Relaxed crystal structures

AsTe3 (R-3m), relaxed in r2SCAN+rVV10:
{"group": "R-3m", "cell": {"a": 4.263, "c": 21.735}, "sites": [["As", "3a", 0, 0, 0], ["Te", "3b", 0, 0, 0.5], ["Te", "6c", 0, 0, 0.2585]]}

AsTe5 (P-3m1), no spin, relaxed in r2SCAN+rVV10:
{"group": "P-3m1", "cell": {"a": 4.281, "c": 11.212}, "sites": [["As", "1a", 0, 0, 0], ["Te", "2d", "1/3", "2/3", 0.1433], ["Te", "2d", "1/3", "2/3", 0.6724], ["Te", "1b", 0, 0, 0.5]]}

AsTe5 (P-3m1), relaxed in r2SCAN+rVV10:
{"group": "P-3m1", "cell": {"a": 4.281, "c": 11.212}, "sites": [["As", "1a", 0, 0, 0], ["Te", "2d", "1/3", "2/3", 0.1433], ["Te", "2d", "1/3", "2/3", 0.6724], ["Te", "1b", 0, 0, 0.5]]}
